Cubic NaLiAg6I8 from first principles

NaLiAg6I8 was built from LiAg3I4 (P-43m; itself a randomly generated crystal) by replacing 50% of the Li by Na in an ordered pattern.

PBEsol: plane-wave DFT (GPAW), gave the structure
HSE06: hybrid DFT (VASP), at the PBEsol geometry
PET-OMAD-S: machine-learned potential, relaxed for itself
SCAN: meta-GGA DFT (VASP), at the PBEsol geometry

Computing times, on virtual CPUs of a shared server
Method | k-points | One run
PBEsol (GPAW) | 3×3×3 | 5.1 min on 2 CPUs
SCAN (VASP) | 3×3×3 | not given
HSE06 (VASP) | 2×2×2 | not given
PET-OMAD-S | n/a | under 1 s on 1 CPU
One run is the wall time to compute the 16-atom cell from scratch, at fixed geometry with those k-points, plus any analysis of its bands, orbitals and charges, which differs between methods.

Spin-orbit coupling is left out of the properties listed below, though the crystal holds I. The formation energy's elemental references include the I2 molecule.

The crystal is cubic, F-43m (No. 216), with a = 13.046 Å. Its sites are Na 4d (1/4, 1/4, 3/4); Li 4c (1/4, 1/4, 1/4); Ag 24f (0, 0, 0.2530); I 16e (0.1187, 0.1187, 0.8813), 16e (0.1257, 0.1257, 0.3743). Na has 4 I at 2.97 Å; Li has 4 I at 2.81 Å; Ag has 4 I at 2.80 to 2.81 Å.

Property | Method and value
Band gap (eV) | PBEsol gives 1.74, HSE06 gives 3.01, SCAN gives 2.20
Formation energy (eV/atom) | PBEsol gives −0.593, PET-OMAD-S gives −0.547
Volume per atom (Å³) | PBEsol gives 34.69, PET-OMAD-S gives 34.61
Bulk modulus (GPa) | PET-OMAD-S gives 24
Harmonic-mean electron mass (m_e) | PBEsol gives 0.211
Harmonic-mean hole mass (m_e) | PBEsol gives 0.53

In PBEsol the gap is direct in this ordered cell; the valence edge is mainly I p and Ag d; the conduction edge is mainly Ag s and I s. The tight-binding model GFN1-xTB disagrees on the harmonic-mean electron mass, giving 0.314 m_e.

At 0 K, PET-OMAD-S finds no imaginary vibration at the zone centre. Its PBEsol energy of mixing from LiAg3I4 and NaAg3I4 in the P-43m structure is +3 meV/atom.